Relaxed surfaces of ZnAlInTe4 (I-4)

Miller indices refer to the conventional cell with roughly a = 6.1 Å, c = 12.3 Å. A slab's termination, or an adsorbate's site, needn't be the most stable one. Unless it was free, the lattice is the bulk crystal's, which may come from another functional.

A (101) slab (3 Al, 3 In, 12 Te and 3 Zn atoms), relaxed in r2SCAN with the first 9 atoms held:
21
Lattice="6.0717 0 0 -3.0359 6.8904 0 0 0 29.584" pbc="T T F"
Te 1.357 3.429 11.513
Te -1.65 6.351 12.621
Zn 3.036 4.215 13.442
Te 4.715 2.208 14.001
In 3.036 0.101 14.805
Te 1.65 4.872 15.635
Al 0 2.878 16.168
Te 1.357 0.754 16.963
Te 4.422 3.676 18.071
Te 1.363 2.109 7.072
Zn 0.367 0.305 8.533
Te -1.361 4.92 8.53
In 2.915 2.819 9.184
Te 4.549 0.735 10.283
Al 0.007 5.518 10.696
Zn 2.997 1.603 18.838
Te 1.527 6.362 19.387
In -0.073 4.187 20.331
Al -2.674 6.803 21.061
Te 1.689 2.135 21.17
Te -1.677 4.97 22.478

A (100) slab (4 Al, 4 In, 16 Te and 4 Zn atoms), relaxed in r2SCAN:
28
Lattice="6.0717 0 0 0 12.3711 0 0 0 26.8053" pbc="T T F"
Te 1.428 1.349 7.025
Te 4.618 4.798 7.135
In 2.983 3.008 8.505
Zn 0.372 0.498 9.149
Al 5.656 5.696 9.232
Te 4.407 7.772 10.182
Te 1.698 10.818 10.2
Te 4.568 1.662 10.516
Te 1.499 4.569 10.483
Zn 3.014 6.232 11.914
In 0.026 9.29 11.888
Al 3.068 12.357 11.864
Te 1.396 1.552 13.217
Te 4.698 4.645 13.272
Te 4.409 10.83 13.534
Te 1.64 7.737 13.588
Zn 0.022 0.046 14.892
In 3.01 3.105 14.918
Al 6.04 6.172 14.941
Te 4.539 7.847 16.289
Te 1.537 10.754 16.323
Te 4.701 1.587 16.623
Te 1.337 4.632 16.606
Al 3.452 11.882 17.574
Zn 2.664 6.684 17.656
In 0.053 9.194 18.3
Te 4.49 10.983 19.671
Te 1.607 7.534 19.78

A (101) slab (3 Al, 3 In, 12 Te and 3 Zn atoms), relaxed in r2SCAN with the first 9 atoms held:
21
Lattice="6.0717 0 0 -3.0359 6.8904 0 0 0 30.1331" pbc="T T F"
Zn 3.036 4.215 12.062
Te 4.715 2.208 12.621
In 3.036 0.101 13.424
Te 1.65 4.872 14.254
Al 0 2.878 14.787
Te 1.357 0.754 15.583
Te 4.422 3.676 16.691
Zn 3.036 1.54 17.512
Te 1.679 6.423 18.071
Te -1.336 4.906 7.205
Te 4.739 0.496 8.458
In 3.482 2.878 8.489
Al 0.042 5.581 9.283
Te 1.347 3.413 10.2
Te -1.636 6.343 11.253
In -0.056 4.351 18.879
Te 1.665 2.191 19.706
Al -0.098 0.268 20.259
Te -1.667 5.082 21.106
Zn 2.886 0.207 21.476
Te 4.947 1.102 22.471

A (103) slab (4 Al, 4 In, 16 Te and 4 Zn atoms), relaxed in r2SCAN with the first 12 atoms held:
28
Lattice="6.0717 0 0 -3.0359 11.0095 0 0 0 26.9832" pbc="T T F"
Al 3.036 4.439 10.941
Te -1.386 6.436 11.466
In 3.036 8.688 11.794
Te -1.357 10.917 12.139
Zn 0 1.928 12.647
Te 1.386 4.191 12.991
Te 1.357 8.187 13.993
Al 0 10.426 14.353
Te 4.686 1.413 14.877
In 3.036 3.665 15.205
Te -1.357 5.894 15.55
Zn 3.036 7.914 16.058
Te -1.426 7.32 6.975
Te 1.365 0.523 7.287
Al 3.442 9.261 7.989
Te 1.732 4.901 8.662
In 0.337 2.506 8.826
Zn -0.081 6.889 9.161
Te 1.384 9.193 9.564
Te 4.326 2.134 10.592
Te -1.669 10.207 16.374
Te 1.338 3.183 17.378
Al -0.049 5.434 17.852
In 0.377 9.849 18.249
Te 1.718 7.416 18.32
Zn 3.441 3.058 18.987
Te 4.428 0.805 19.719
Te 4.655 5.081 19.954

A (110) slab (4 Al, 4 In, 16 Te and 4 Zn atoms), relaxed in r2SCAN with the first 14 atoms held:
28
Lattice="7.5295 0 0 -2.6334 7.054 0 0 0 29.5943" pbc="T T F"
Te 4.938 4.387 11.463
Zn 0 0 11.67
Al 2.448 3.527 11.67
Te 2.514 0.893 11.878
Te 6.133 0.717 13.838
In -1.317 3.527 13.817
Te 1.288 4.584 13.797
Te 2.49 0.86 15.757
Al 0 0 15.964
Zn 2.448 3.527 15.964
Te 4.962 4.42 16.171
In 3.765 0 18.11
Te 6.37 1.057 18.09
Te 1.052 4.244 18.131
Te 4.757 4.57 6.655
Te 2.523 0.854 7.127
Zn 2.812 3.442 7.848
Al -2.367 6.752 7.827
Te 6.426 1.125 9.462
Te 1.024 4.226 9.525
In 1.198 7.048 9.559
Te 4.909 4.453 20.015
Al 2.45 3.548 20.301
Zn -0.017 0.049 20.38
Te 2.525 0.905 20.466
In -0.948 3.18 21.859
Te 1.338 4.563 22.392
Te 6.177 0.62 22.515
